Relaxed point defects in Sm4Cd2PtPdO12 (P21/c)

Each is one defect in a periodic cell, named by the atoms that it adds and removes. Nearby atoms may have rearranged, and its site needn't be the most stable one. Unless it was free, the lattice is the bulk crystal's, which may come from another functional.

O in place of one Cd atom (Cd7O49Pd4Pt4Sm16, charge -3, atomic moments summing to 0.9 μB), loosely relaxed in r2SCAN:
80
Lattice="10.9625 0 0.029 5.4378 5.9051 -7.9413 -5.4378 5.9051 7.9413" pbc="T T T"
Pd 10.861 5.889 -7.839
O 15.229 5.152 -6.591
O 10.263 5.624 -5.95
Sm 13.462 6.339 -5.962
Sm 7.885 6.369 -5.793
O 5.617 5.956 -5.116
O 12.821 4.614 -4.598
O 12.018 7.782 -4.414
O 7.512 4.629 -4.24
O 6.582 7.911 -4.107
Cd 11.043 5.778 -3.766
O 10.082 3.808 -3.732
O 9.139 7.106 -3.492
O 4.397 3.911 -3.395
O 3.633 7.346 -3.235
O 1.927 3.446 -2.151
O 1.914 9.356 -2.158
Sm 3.201 5.506 -2.112
Sm 10.765 8.383 -2.142
Sm 10.771 2.532 -2
O 7.698 3.196 -2.013
Sm 8.067 5.543 -2.023
Sm 5.442 8.375 -2.005
O 7.662 9.132 -1.984
Sm 5.474 2.501 -1.875
O 5.859 6.109 -1.893
O 11.897 6.347 -1.723
O 10.045 10.257 -1.042
O 9.99 4.359 -0.815
O 9.305 1.105 -0.626
O 9.37 7.048 -0.565
O 4.544 4.114 -0.393
O 4.505 10.015 -0.388
O 3.703 6.846 -0.257
O 3.777 1.081 -0.235
Cd 2.571 2.952 -0.076
Pt 0 5.917 0.026
Pd 5.437 5.896 0.028
Cd 2.517 8.752 -0.034
Cd 8.387 3.056 0.137
O 7.175 4.913 0.222
Cd 8.553 9.058 0.193
O 6.414 7.655 0.393
O 7.099 10.753 0.426
O 6.437 1.713 0.526
O 1.598 10.744 0.515
O 0.795 1.699 0.656
O 1.497 4.746 0.748
O 0.92 7.512 0.916
O -0.896 5.405 1.778
Sm 7.957 6.36 1.832
O 4.927 5.62 1.938
Sm 5.547 9.283 1.941
Sm 5.469 3.345 1.997
O 3.246 2.706 2.115
Sm 2.727 6.289 2.057
O 3.387 8.52 2.117
O 8.999 2.537 2.177
Sm 0.196 3.298 2.22
O 9.116 8.357 2.248
Sm 0.222 9.612 2.485
O 7.287 4.609 3.162
O 6.651 7.749 3.371
O 1.826 4.754 3.649
Cd -0.143 6.048 3.767
O 1.123 7.845 3.842
Pd 2.797 2.998 4.044
Pt 8.216 3.008 3.997
Pt -2.703 8.814 3.997
Pd 2.892 8.781 4.042
O 4.588 3.914 4.165
Cd 5.69 5.825 4.155
O 3.757 6.976 4.44
O -1.08 4.069 4.477
O -1.776 7.199 4.745
Sm 2.695 5.519 5.909
Sm -2.384 5.466 6.143
O 0.494 6.129 6.106
O 6.508 6.445 6.152
Pt 5.482 5.889 7.827

O in place of one Pd atom (Cd8O49Pd3Pt4Sm16, charge -2), loosely relaxed in r2SCAN:
80
Lattice="10.9625 0 0.029 5.4378 5.9051 -7.9413 -5.4378 5.9051 7.9413" pbc="T T T"
Pt 5.442 5.905 -7.926
Sm 13.061 6.339 -6.328
O 4.476 5.372 -6.213
O 10.579 5.731 -5.916
Sm 8.436 6.283 -5.911
O 12.826 4.534 -4.771
O 7.268 4.748 -4.366
O 12.019 7.791 -4.418
Cd 5.134 6.085 -4.227
O 6.484 7.822 -4.14
Pd 8.187 2.952 -3.934
Pt 2.712 8.869 -3.946
Pd 8.173 8.852 -3.947
O 9.911 3.93 -3.75
Cd 11.191 5.721 -3.743
O 9.162 7.099 -3.579
O 4.376 4.043 -3.372
O 3.655 7.339 -3.035
O 1.839 3.467 -2.212
Sm 10.701 8.406 -2.193
O 1.79 9.444 -2.23
Sm 10.663 2.512 -2.123
Sm 8.119 5.547 -2.057
O 7.705 3.259 -2.021
O 7.726 9.061 -2.034
Sm 3.066 5.456 -1.87
O 5.879 6.158 -1.913
Sm 5.488 8.482 -1.86
Sm 5.494 2.549 -1.745
O 11.884 6.399 -1.704
O 10.045 4.338 -0.85
O 10.122 10.158 -0.775
O 9.411 7.034 -0.625
O 9.314 1.066 -0.534
O 4.502 4.154 -0.356
O 4.291 9.667 -0.352
O 3.803 1.21 -0.233
Cd 2.41 8.599 -0.207
Cd 2.448 2.879 -0.115
O 3.655 6.733 -0.086
Pd 5.467 5.908 0.03
Pt 10.953 5.893 0.037
O 7.272 5.064 0.141
Cd 8.506 8.912 0.213
O 7.16 10.58 0.158
Cd 8.514 3.173 0.259
O 6.589 2.148 0.449
O 6.436 7.664 0.4
O 1.668 10.768 0.571
O 1.533 4.761 0.683
O 0.842 1.629 0.827
O 0.89 7.457 0.908
O -0.952 5.367 1.73
Sm 5.434 9.386 1.777
Sm 5.458 3.333 1.946
Sm 7.891 6.358 1.889
O 5.038 5.646 1.97
O 3.234 2.698 2.077
Sm 2.803 6.281 2.112
O 3.211 8.59 2.089
Sm 0.233 3.352 2.229
Sm 0.33 9.338 2.171
O 9.12 2.329 2.3
O 9.174 8.31 2.276
O 7.304 4.498 3.101
O 6.628 7.787 3.415
O 1.766 4.72 3.624
Cd -0.245 6.073 3.732
O 1.015 7.876 3.814
Pt -2.688 8.843 3.986
Cd 5.815 5.784 4.194
O 4.393 4.058 4.291
O 3.717 7.072 4.41
O -1.074 4.081 4.543
O -1.791 7.221 4.853
Sm 2.935 5.396 5.923
O 0.712 6.198 5.928
O 6.441 6.423 6.233
Sm -2.309 5.425 6.343
O 0.105 5.88 7.157

O in place of one Pd atom (Cd8O49Pd3Pt4Sm16, charge -4), loosely relaxed in r2SCAN:
80
Lattice="10.9625 0 0.029 5.4378 5.9051 -7.9413 -5.4378 5.9051 7.9413" pbc="T T T"
Sm 13.058 6.295 -6.365
O 4.507 5.375 -6.176
O 10.6 5.721 -5.913
Sm 8.479 6.305 -5.927
O 12.835 4.568 -4.763
O 11.946 7.8 -4.386
O 7.276 4.739 -4.331
Cd 5.129 6.109 -4.181
O 6.547 7.794 -4.195
Pd 8.247 8.812 -3.958
Pd 8.199 2.948 -3.907
Pt 2.743 2.958 -3.946
Pt 13.639 8.858 -3.931
O 9.936 3.901 -3.73
Cd 11.203 5.709 -3.722
O 9.206 7.041 -3.571
O 4.369 4.055 -3.346
O 3.643 7.367 -3.017
O 1.768 3.531 -2.241
Sm 10.703 8.403 -2.169
O 1.797 9.477 -2.231
Sm 8.094 5.569 -2.051
Sm 10.623 2.514 -2.042
O 7.712 3.244 -1.991
O 7.904 8.938 -2.009
Sm 3.072 5.477 -1.867
O 5.886 6.268 -1.906
Sm 5.604 8.695 -1.901
Sm 5.467 2.46 -1.68
O 11.893 6.417 -1.672
O 10.004 4.376 -0.827
O 10.229 10.102 -0.699
O 9.392 7.024 -0.585
O 9.244 1.02 -0.502
O 4.498 4.17 -0.365
O 4.326 9.703 -0.356
Cd 2.441 8.623 -0.232
O 3.662 1.239 -0.086
Cd 2.396 2.921 -0.137
O 3.621 6.728 -0.055
Pt -0.014 5.911 0.031
Pd 5.451 5.943 0.022
Pt 10.942 0.022 0.056
O 7.244 5.07 0.137
O 7.221 10.54 0.184
Cd 8.494 3.176 0.287
Cd 8.578 8.931 0.294
O 6.439 7.678 0.404
O 6.565 2.135 0.457
O 1.669 10.825 0.6
O 0.627 1.796 0.695
O 1.528 4.787 0.714
O 0.913 7.477 0.922
O -0.958 5.383 1.745
Sm 5.463 9.405 1.759
Sm 5.456 3.342 1.95
Sm 7.885 6.372 1.876
O 5.028 5.655 1.967
O 3.248 2.71 2.077
Sm 2.797 6.289 2.123
O 3.212 8.612 2.102
Sm 0.214 3.37 2.249
Sm 0.373 9.354 2.195
O 9.085 2.313 2.296
O 9.243 8.273 2.335
O 7.29 4.506 3.075
O 6.649 7.787 3.379
O 1.868 4.638 3.553
Cd -0.288 6.102 3.74
O 1.016 7.87 3.867
Cd 5.821 5.805 4.2
O 4.434 4.054 4.302
O -1.109 4.019 4.415
O 3.722 7.067 4.444
O -1.825 7.25 4.872
O 0.717 5.334 5.601
Sm 2.919 5.337 5.957
O 6.401 6.449 6.234
Sm -2.279 5.512 6.422
O 0.002 6.115 6.637

O in place of one Pd atom (Cd8O49Pd3Pt4Sm16, charge -6), loosely relaxed in r2SCAN:
80
Lattice="10.9625 0 0.029 5.4378 5.9051 -7.9413 -5.4378 5.9051 7.9413" pbc="T T T"
Pt 5.438 5.911 -7.902
Sm 13.012 6.273 -6.402
O 4.381 5.264 -6.28
O 10.595 5.742 -5.935
Sm 8.414 6.318 -5.931
O 12.839 4.566 -4.756
O 6.973 5.253 -4.452
O 12.009 7.727 -4.465
Cd 5.022 6.315 -4.37
O 6.399 8.057 -3.998
Pd 8.233 8.822 -3.956
Pd 8.163 2.942 -3.886
Pt 2.744 2.952 -3.94
O 9.885 3.993 -3.757
Cd 11.215 5.714 -3.715
O 9.189 7.04 -3.603
O 4.4 4.043 -3.399
O 3.615 7.387 -3
Sm 10.607 2.454 -2.261
O 1.771 3.565 -2.251
O 1.75 9.523 -2.282
Sm 7.975 5.557 -2.178
Sm 10.672 8.355 -2.159
O 7.631 3.299 -1.979
O 7.987 8.961 -1.991
Sm 3.133 5.474 -1.887
O 5.821 6.305 -1.904
Sm 5.659 8.738 -1.828
Sm 5.446 2.452 -1.686
O 11.934 6.422 -1.655
O 10.205 10.197 -0.869
O 10.127 4.262 -0.807
O 9.385 6.997 -0.616
O 9.282 1.056 -0.511
O 4.504 4.169 -0.374
O 4.281 9.706 -0.328
Cd 2.28 2.878 -0.17
Cd 2.396 8.611 -0.209
O 3.715 1.321 -0.12
Pt -0.01 5.898 0.032
Pd 5.452 5.943 0.018
O 3.61 6.714 -0.039
O 7.268 5.108 0.098
Cd 8.511 3.193 0.25
O 7.153 10.432 0.229
Cd 8.696 8.983 0.327
O 6.595 2.14 0.449
O 6.415 7.684 0.419
O 1.674 10.767 0.577
O 1.541 4.799 0.748
O 0.838 7.521 0.93
O 0.777 1.594 0.998
O -1.01 5.366 1.72
Sm 5.438 9.422 1.783
Sm 5.399 3.304 1.923
Sm 7.821 6.389 1.877
O 5.099 5.624 1.957
O 3.162 2.719 2.061
O 3.216 8.591 2.104
Sm 0.238 3.414 2.243
Sm 2.908 6.316 2.2
O 9.132 2.27 2.312
O 9.242 8.234 2.352
Sm 0.411 9.418 2.389
O 7.301 4.462 3.013
O 6.612 7.789 3.467
O 1.913 4.679 3.576
Cd -0.321 6.098 3.71
O 1 7.793 3.93
Pt 8.199 2.949 3.995
O 4.544 3.847 4.153
Cd 5.99 5.595 4.386
O -1.18 4.08 4.474
O 4.054 6.656 4.473
O -1.838 7.234 4.876
O 0.708 5.285 5.591
Sm 2.936 5.368 5.922
O 6.55 6.55 6.361
Sm -2.223 5.514 6.458
O 0.071 6.107 6.649

O in place of one Pd atom (Cd8O49Pd3Pt4Sm16, charge -3, atomic moments summing to 0.9 μB), loosely relaxed in r2SCAN:
80
Lattice="10.9625 0 0.029 5.4378 5.9051 -7.9413 -5.4378 5.9051 7.9413" pbc="T T T"
Pt 5.431 5.916 -7.911
Sm 13.091 6.307 -6.34
O 4.498 5.385 -6.182
O 10.607 5.74 -5.909
Sm 8.47 6.297 -5.936
O 12.845 4.552 -4.755
O 7.27 4.747 -4.376
O 12.009 7.804 -4.394
Cd 5.164 6.066 -4.193
O 6.506 7.813 -4.14
Pt 2.754 2.94 -3.939
Pd 8.194 2.957 -3.941
Pd 8.199 8.839 -3.939
Pt 2.712 8.872 -3.943
O 9.914 3.938 -3.73
Cd 11.207 5.723 -3.734
O 9.183 7.078 -3.57
O 4.38 4.03 -3.332
O 3.668 7.347 -3.034
O 1.795 3.5 -2.223
Sm 10.713 8.392 -2.17
O 1.807 9.43 -2.212
Sm 10.637 2.524 -2.093
Sm 8.116 5.54 -2.063
O 7.675 3.249 -2.03
O 7.762 9.018 -2.019
Sm 3.069 5.459 -1.875
O 5.881 6.186 -1.904
Sm 5.514 8.524 -1.868
Sm 5.463 2.477 -1.701
O 11.89 6.395 -1.691
O 10.009 4.349 -0.839
O 10.206 10.103 -0.714
O 9.39 7.018 -0.615
O 9.292 1.058 -0.504
O 4.497 4.149 -0.359
O 4.329 9.721 -0.35
Cd 2.451 8.617 -0.199
O 3.68 1.209 -0.149
Cd 2.41 2.911 -0.115
O 3.644 6.734 -0.08
Pd 5.453 5.908 0.032
Pt 10.946 5.894 0.042
O 7.249 5.044 0.145
O 7.267 10.584 0.17
Cd 8.487 3.158 0.262
Cd 8.542 8.903 0.265
O 6.553 2.103 0.427
O 6.427 7.66 0.4
O 1.674 10.793 0.573
O 1.524 4.777 0.713
O 0.743 1.702 0.79
O 0.903 7.464 0.889
O -0.965 5.366 1.727
Sm 5.478 9.418 1.767
Sm 7.882 6.356 1.879
Sm 5.464 3.314 1.951
O 5.016 5.627 1.968
O 3.245 2.709 2.091
Sm 2.781 6.293 2.129
O 3.252 8.603 2.084
Sm 0.347 9.347 2.14
O 9.1 2.346 2.295
Sm 0.223 3.358 2.258
O 9.224 8.264 2.32
O 7.299 4.512 3.112
O 6.639 7.793 3.392
O 1.798 4.691 3.623
Cd -0.279 6.108 3.702
O 1.044 7.874 3.739
Cd 5.776 5.811 4.168
O 4.417 4.041 4.312
O 3.711 7.073 4.431
O -1.06 4.072 4.507
O -1.799 7.225 4.885
O 0.812 6.145 5.744
Sm 2.97 5.347 5.986
O 6.38 6.43 6.218
Sm -2.377 5.468 6.353
O -0.055 5.878 6.82

O in place of one Pd atom (Cd8O49Pd3Pt4Sm16, charge -5, atomic moments summing to 0.9 μB), loosely relaxed in r2SCAN:
80
Lattice="10.9625 0 0.029 5.4378 5.9051 -7.9413 -5.4378 5.9051 7.9413" pbc="T T T"
Pt 5.435 5.912 -7.903
Sm 13.041 6.294 -6.367
O 4.448 5.315 -6.221
O 10.582 5.74 -5.925
Sm 8.427 6.321 -5.926
O 12.837 4.574 -4.748
O 7.126 4.98 -4.383
O 11.967 7.77 -4.416
Cd 5.119 6.168 -4.258
O 6.472 7.917 -4.08
Pd 8.236 8.824 -3.955
Pt 2.741 2.955 -3.941
Pd 8.178 2.954 -3.907
Pt 13.639 8.854 -3.941
O 9.917 3.951 -3.749
Cd 11.2 5.718 -3.72
O 9.195 7.05 -3.583
O 4.384 4.046 -3.375
O 3.645 7.369 -3.026
Sm 10.615 2.493 -2.159
O 1.773 3.545 -2.24
Sm 10.695 8.39 -2.173
O 1.787 9.491 -2.249
Sm 8.059 5.558 -2.097
O 7.676 3.266 -1.984
O 7.934 8.959 -1.999
Sm 3.102 5.475 -1.884
O 5.862 6.271 -1.904
Sm 5.622 8.696 -1.883
Sm 5.456 2.465 -1.685
O 11.917 6.422 -1.665
O 10.05 4.333 -0.838
O 10.194 10.166 -0.806
O 9.398 7.02 -0.611
O 9.284 1.053 -0.503
O 4.497 4.173 -0.366
O 4.316 9.707 -0.353
Cd 2.424 8.62 -0.224
O 3.69 1.279 -0.108
Cd 2.339 2.9 -0.148
O 3.618 6.723 -0.055
Pt -0.013 5.905 0.027
Pd 5.454 5.943 0.021
O 7.259 5.09 0.126
O 7.195 10.503 0.223
Cd 8.5 3.185 0.268
Cd 8.625 8.951 0.298
O 6.432 7.683 0.411
O 6.576 2.142 0.46
O 1.672 10.775 0.586
O 1.523 4.784 0.731
O 0.763 1.638 0.917
O 0.884 7.485 0.931
O -0.992 5.371 1.724
Sm 5.45 9.428 1.763
Sm 5.426 3.328 1.943
Sm 7.845 6.382 1.888
O 5.063 5.648 1.965
O 3.208 2.721 2.073
O 3.21 8.604 2.091
Sm 2.842 6.304 2.152
O 9.1 2.3 2.292
Sm 0.219 3.382 2.255
O 9.232 8.255 2.338
Sm 0.383 9.365 2.274
O 7.286 4.488 3.061
O 6.621 7.792 3.434
O 1.878 4.659 3.558
Cd -0.302 6.095 3.718
O 1.002 7.828 3.896
O 4.484 3.967 4.224
Cd 5.876 5.726 4.286
O -1.137 4.038 4.426
O 3.868 6.871 4.457
O -1.829 7.238 4.868
O 0.697 5.281 5.594
Sm 2.911 5.363 5.946
O 6.482 6.5 6.299
Sm -2.237 5.515 6.437
O 0.065 6.119 6.637

O in place of one Pt atom (Cd8O49Pd4Pt3Sm16, charge -2), loosely relaxed in r2SCAN:
80
Lattice="10.9625 0 0.029 5.4378 5.9051 -7.9413 -5.4378 5.9051 7.9413" pbc="T T T"
O 10.464 5.637 -6.057
Sm 13.502 6.304 -5.951
Sm 8.289 6.169 -5.919
O 4.437 5.323 -5.786
O 12.718 4.539 -4.657
O 7.277 4.683 -4.469
O 12.042 7.761 -4.482
O 6.502 7.768 -4.35
Cd 5.359 5.846 -3.961
Pd 8.181 8.808 -3.984
Cd 11.06 5.816 -3.851
Pt 13.668 8.855 -3.934
O 9.876 3.954 -3.69
O 9.139 7.072 -3.508
O 4.251 4.021 -3.163
O 3.631 7.223 -3.181
Sm 10.74 2.497 -2.088
O 7.601 3.229 -2.085
O 1.891 3.338 -2.148
O 7.619 9.11 -2.098
O 1.923 9.262 -2.149
Sm 8.245 5.475 -2.013
Sm 10.74 8.401 -2.014
Sm 5.438 8.462 -1.996
Sm 5.445 2.488 -1.917
O 6.059 6.199 -1.856
Sm 2.929 5.463 -1.83
O 11.734 6.259 -1.811
O 9.928 4.297 -0.753
O 9.324 6.924 -0.511
O 10.051 9.893 -0.541
O 4.596 4.111 -0.381
O 4.758 9.995 -0.403
O 3.873 1.023 -0.344
O 9.436 1.154 -0.341
O 3.758 6.881 -0.24
Cd 2.701 2.882 -0.095
Cd 2.756 8.83 -0.095
Pd 5.468 5.892 0.032
Pt 10.963 5.861 0.002
Cd 8.287 8.845 0.145
O 0.57 2.144 0.22
Cd 8.303 3.073 0.16
O 7.188 4.937 0.296
O 7.311 10.847 0.285
O 6.434 1.794 0.432
O 10.651 0.961 0.472
O 1.643 4.78 0.516
O 6.411 7.629 0.475
O 1.894 10.784 0.475
O 0.988 7.515 0.59
Sm 0.219 9.491 1.69
O -0.735 5.505 1.842
O 4.805 5.557 1.889
Sm 8.079 6.321 1.913
Sm 5.494 3.315 1.97
Sm 2.595 6.347 2.021
Sm 5.556 9.253 1.952
O 3.299 2.573 2.053
Sm 0.198 3.425 2.142
O 3.395 8.542 2.096
O 9.039 2.544 2.205
O 9.111 8.398 2.222
O 7.281 4.539 3.18
O 6.696 7.751 3.31
O 1.801 4.642 3.478
O 1.035 7.879 3.488
Cd 5.563 5.873 3.924
Cd -0.059 5.984 3.991
Pt -2.695 8.831 3.993
Pd 2.723 8.836 3.951
O 4.409 3.95 4.35
O -1.08 4.023 4.479
O 3.623 7.09 4.482
O -1.788 7.181 4.757
O 6.158 6.326 5.901
Sm 3.106 5.358 6.061
O 0.862 6.177 6.059
Sm -2.824 5.555 6.185
Pd 0.16 5.901 7.909

Sm in place of one O atom (Cd8O47Pd4Pt4Sm17, charge +1), loosely relaxed in r2SCAN:
80
Lattice="10.9625 0 0.029 5.4378 5.9051 -7.9413 -5.4378 5.9051 7.9413" pbc="T T T"
Pt 5.502 5.91 -7.895
Pd 10.919 5.904 -7.817
Sm 13.642 6.27 -6.153
O 4.747 5.397 -6.097
Sm 8.163 6.247 -5.875
O 10.532 5.626 -5.827
O 12.82 4.304 -5.073
Cd 11.053 7.713 -4.99
O 6.685 7.718 -4.312
O 7.297 4.68 -4.228
Pt 13.389 8.694 -4.063
Cd 5.162 6.094 -3.996
Pd 8.37 8.796 -3.971
Pd 8.218 2.9 -3.861
O 2.9 6.669 -3.695
O 9.884 3.901 -3.6
Sm 11.524 5.292 -3.509
O 9.435 7.021 -3.498
O 4.424 4.004 -3.431
O 1.673 3.606 -2.354
O 1.695 9.311 -2.268
Sm 8.198 5.505 -1.985
O 6.105 6.402 -2.03
O 8.04 9.085 -2.028
Sm 10.593 2.407 -1.946
Sm 5.501 2.48 -1.945
O 7.753 3.158 -1.937
Sm 10.583 8.429 -1.873
Sm 5.77 8.74 -1.835
Sm 3.136 5.464 -1.621
O 11.903 6.446 -1.601
O 3.986 7.407 -0.844
O 10.079 4.289 -0.715
O 10.055 10.281 -0.699
O 4.299 3.772 -0.576
O 9.362 1.092 -0.42
O 9.35 6.931 -0.384
Cd 2.463 2.677 -0.287
O 4.571 10.064 -0.277
Pd 5.471 6.272 -0.172
Cd 2.478 8.723 -0.171
O 3.664 0.786 -0.077
O 7.068 4.981 0.147
Pt 0.055 5.88 0.089
O 7.275 10.945 0.12
Cd 8.344 3.13 0.266
O 6.784 8.066 0.487
Cd 8.593 9.172 0.486
O 6.369 1.83 0.629
O 1.774 4.839 0.576
O 1.632 10.659 0.588
O 0.941 1.634 0.825
O 0.93 7.504 0.881
Sm 5.302 4.011 1.398
Sm 8.028 6.394 1.746
O -0.803 5.374 1.85
O 4.781 6.161 1.783
Sm 5.411 9.041 1.896
O 3.533 2.568 2.079
O 3.118 8.637 2.115
O 9.065 2.453 2.215
Sm 0.238 3.328 2.227
Sm 2.553 6.346 2.247
Sm 0.41 9.279 2.289
O 9.338 8.22 2.391
O 7.32 4.575 3.078
O 6.704 7.68 3.403
O 1.857 4.591 3.662
O 1.129 7.694 3.823
Cd -0.294 5.937 3.921
Pt -2.668 8.799 3.963
Cd 5.763 5.775 4.135
O 4.637 3.877 4.157
O 3.762 7.05 4.472
O -1.032 3.923 4.588
O -1.804 7.261 4.967
Sm 2.779 5.514 5.98
Sm -2.433 5.339 6.113
O 0.504 6.085 6.125
O 6.431 6.396 6.233

Sm in place of one O atom (Cd8O47Pd4Pt4Sm17, charge +3), loosely relaxed in r2SCAN:
80
Lattice="10.9625 0 0.029 5.4378 5.9051 -7.9413 -5.4378 5.9051 7.9413" pbc="T T T"
Pt 5.513 5.904 -7.898
Pd 10.895 5.898 -7.849
Sm 13.7 6.183 -6.169
O 4.836 5.443 -6.057
O 10.41 5.551 -5.882
Sm 8.098 6.28 -5.91
O 12.758 4.304 -5.085
Cd 11.047 7.529 -5.048
O 7.275 4.682 -4.282
O 6.679 7.714 -4.299
Pt 13.344 8.67 -4.071
Pd 8.371 8.802 -3.978
Cd 5.244 5.989 -3.947
Pd 8.171 2.907 -3.845
O 2.931 6.692 -3.722
O 9.844 3.867 -3.525
Sm 11.472 5.216 -3.513
O 9.433 7.03 -3.515
O 4.294 4.047 -3.288
O 1.696 3.563 -2.313
O 1.753 9.269 -2.243
Sm 8.285 5.502 -1.982
O 6.171 6.342 -1.972
O 8.003 9.061 -2.035
Sm 5.416 2.531 -1.893
O 7.646 3.206 -1.942
Sm 10.629 8.459 -1.922
Sm 5.726 8.706 -1.94
Sm 10.612 2.41 -1.834
Sm 3.05 5.529 -1.693
O 11.838 6.428 -1.652
O 4.079 7.327 -0.767
O 10.045 4.293 -0.652
O 10.058 10.223 -0.616
O 9.328 1.038 -0.389
O 4.593 4.303 -0.446
O 9.362 6.946 -0.368
O 4.545 10.073 -0.375
O 3.729 0.973 -0.203
Cd 2.56 8.733 -0.185
Cd 2.599 2.879 -0.104
Pd 5.55 6.162 -0.13
Pt 0.077 5.893 0.079
Cd 8.261 3.047 0.195
O 7.191 10.797 0.154
O 7.144 5.013 0.282
O 6.565 7.796 0.321
Cd 8.463 9.002 0.341
O 1.831 4.904 0.5
O 1.698 10.703 0.51
O 6.324 1.8 0.641
O 0.93 1.7 0.74
O 1.003 7.5 0.822
Sm 5.467 4.009 1.7
O 4.812 6.138 1.783
Sm 5.371 9.031 1.842
O -0.658 5.424 1.903
Sm 8.187 6.329 1.867
O 3.578 2.597 2.073
O 3.133 8.613 2.14
O 8.946 2.453 2.166
Sm 2.548 6.33 2.244
Sm 0.413 9.262 2.177
Sm 0.113 3.281 2.264
O 9.274 8.335 2.309
O 7.308 4.609 3.189
O 6.738 7.683 3.274
O 1.847 4.578 3.66
O 1.063 7.762 3.81
Pt -2.698 8.815 3.941
Cd -0.186 5.91 4.008
Cd 5.709 5.899 4.14
O 4.608 3.95 4.163
O -1.042 3.882 4.486
O 3.718 7.072 4.518
O -1.801 7.252 4.878
Sm 2.8 5.485 5.999
Sm -2.48 5.387 6.082
O 0.568 6.154 6.14
O 6.386 6.359 6.207

Sm in place of one O atom (Cd8O47Pd4Pt4Sm17, charge +5), loosely relaxed in r2SCAN:
80
Lattice="10.9625 0 0.029 5.4378 5.9051 -7.9413 -5.4378 5.9051 7.9413" pbc="T T T"
Sm 13.881 6.047 -6.318
O 9.964 5.433 -6.226
O 5.08 5.549 -6.071
Sm 7.788 6.229 -5.924
Sm 10.957 6.788 -4.959
O 12.555 4.933 -4.623
O 7.205 4.671 -4.259
O 6.659 7.802 -4.326
Pt 13.583 3.102 -3.982
Pd 8.42 8.732 -4.031
Pd 8.147 2.928 -3.878
Cd 5.315 6.043 -3.948
O 9.885 3.84 -3.719
O 4.27 4.139 -3.426
O 9.344 6.997 -3.419
O 3.716 7.368 -3.094
Cd 11.274 5.014 -2.716
O 1.852 9.35 -2.287
O 1.818 3.452 -2.166
Sm 5.378 2.597 -2.052
O 7.856 9.099 -2.149
Sm 10.588 2.326 -2.002
Sm 5.586 8.564 -1.994
O 7.647 3.196 -1.928
Sm 8.161 5.501 -1.932
Sm 3.121 5.577 -1.767
O 6.02 6.283 -1.847
Sm 10.664 8.495 -1.842
O 11.987 6.608 -1.595
O 4.452 10.186 -0.754
O 10.087 4.316 -0.742
O 3.905 1.214 -0.611
O 9.932 10.261 -0.634
O 9.269 1.045 -0.456
O 4.598 4.241 -0.403
O 9.337 6.995 -0.422
O 3.795 7.024 -0.167
Cd 2.621 8.836 -0.188
Cd 2.671 2.93 -0.064
Pd 5.502 6.059 0.037
Pt 0.044 5.959 0.076
Cd 8.264 8.912 0.083
Cd 8.368 3.079 0.231
O 7.203 5.008 0.329
O 7.025 10.715 0.299
O 1.707 10.793 0.289
O 6.387 7.775 0.427
O 0.937 1.711 0.587
O 1.685 4.846 0.58
O 0.925 7.6 0.783
O 6.435 1.6 0.956
Sm 5.57 3.744 1.691
O -0.797 5.459 1.826
O 4.919 5.887 1.94
Sm 2.677 6.386 2.045
Sm 8.081 6.467 1.957
Sm 5.37 9.165 2.027
O 3.671 2.309 2.075
Sm 0.265 3.373 2.076
O 3.135 8.664 2.117
O 9.066 2.368 2.213
O 8.987 8.691 2.154
Sm 0.245 9.241 2.165
O 7.366 4.583 3.161
O 1.989 4.595 3.509
O 6.588 7.814 3.454
O 1.009 7.837 3.781
Cd -0.066 5.957 3.873
Pt -2.665 3.01 3.973
O 4.856 3.579 4.033
Cd 5.599 5.743 4.058
O -0.942 3.917 4.204
O 3.666 7.047 4.435
O -1.886 7.294 4.46
Sm 2.725 5.51 5.897
Sm -2.562 5.604 5.968
O 0.618 6.237 6.051
O 6.23 6.265 6.064
Pt -5.398 5.927 7.883
Pd -0.047 5.901 7.886

Sm in place of one O atom (Cd8O47Pd4Pt4Sm17, charge -1), loosely relaxed in r2SCAN:
80
Lattice="10.9625 0 0.029 5.4378 5.9051 -7.9413 -5.4378 5.9051 7.9413" pbc="T T T"
Pd 10.792 5.916 -7.879
O 4.717 5.426 -6.176
Sm 13.641 6.271 -6.247
O 10.19 5.552 -5.984
Sm 7.922 6.242 -6.029
Sm 10.835 7.398 -4.879
O 12.738 4.629 -4.817
O 7.306 4.741 -4.271
O 6.647 7.714 -4.345
Cd 5.25 6.076 -4.092
Pt 13.498 8.706 -4.079
Pt 13.69 2.997 -3.975
Pd 8.375 8.735 -4.046
Pd 8.221 2.951 -3.898
O 9.991 3.754 -3.727
O 4.398 4.076 -3.503
O 3.585 7.228 -3.198
O 9.85 6.615 -3.128
Cd 11.476 5.144 -3.034
O 1.8 3.511 -2.259
O 1.787 9.345 -2.296
Sm 10.627 2.346 -2.054
O 7.778 9.103 -2.131
Sm 5.521 2.586 -2.042
Sm 8.178 5.536 -1.984
Sm 5.546 8.558 -1.956
O 7.768 3.211 -1.948
O 5.953 6.247 -1.939
Sm 10.709 8.377 -1.807
Sm 3.255 5.499 -1.7
O 1.174 6.518 -1.502
O 10.148 4.326 -0.851
O 9.957 10.316 -0.859
O 4.356 3.77 -0.575
O 9.281 1.102 -0.517
O 4.49 10.07 -0.465
O 9.321 6.978 -0.374
O 3.811 7.131 -0.255
O 3.531 0.773 -0.212
Cd 2.472 2.749 -0.226
Cd 2.52 8.798 -0.211
Pd 5.512 6.178 0.015
Pt 0.042 5.9 0.07
O 7.159 10.96 0.129
O 7.167 4.956 0.169
Cd 8.468 9.131 0.209
Cd 8.535 3.207 0.269
O 1.492 10.613 0.516
O 1.684 4.788 0.639
O 6.68 8.09 0.568
O 0.835 1.682 0.745
O 6.336 1.734 0.783
O 0.849 7.57 0.85
Sm 5.431 3.904 1.407
O -0.993 5.332 1.708
Sm 7.925 6.463 1.797
O 3.595 2.435 2.014
O 4.922 6.012 1.982
Sm 5.418 9.212 2.016
Sm 2.66 6.428 2.081
O 3.134 8.711 2.089
O 9.131 2.4 2.198
Sm 0.316 9.297 2.219
Sm 0.317 3.469 2.326
O 9.196 8.38 2.266
O 7.266 4.497 2.989
O 6.655 7.741 3.496
O 1.686 5.073 3.557
Cd -0.269 6.115 3.707
O 1.063 7.893 3.802
O 4.815 3.561 4.085
Cd 5.686 5.634 4.141
O 3.717 7.051 4.422
O -0.842 4.097 4.506
O -1.807 7.325 4.768
Sm 2.557 5.507 5.798
Sm -2.359 5.382 5.907
O 0.42 6.25 6.117
O 6.403 6.321 6.141
Pt 5.504 5.92 7.911
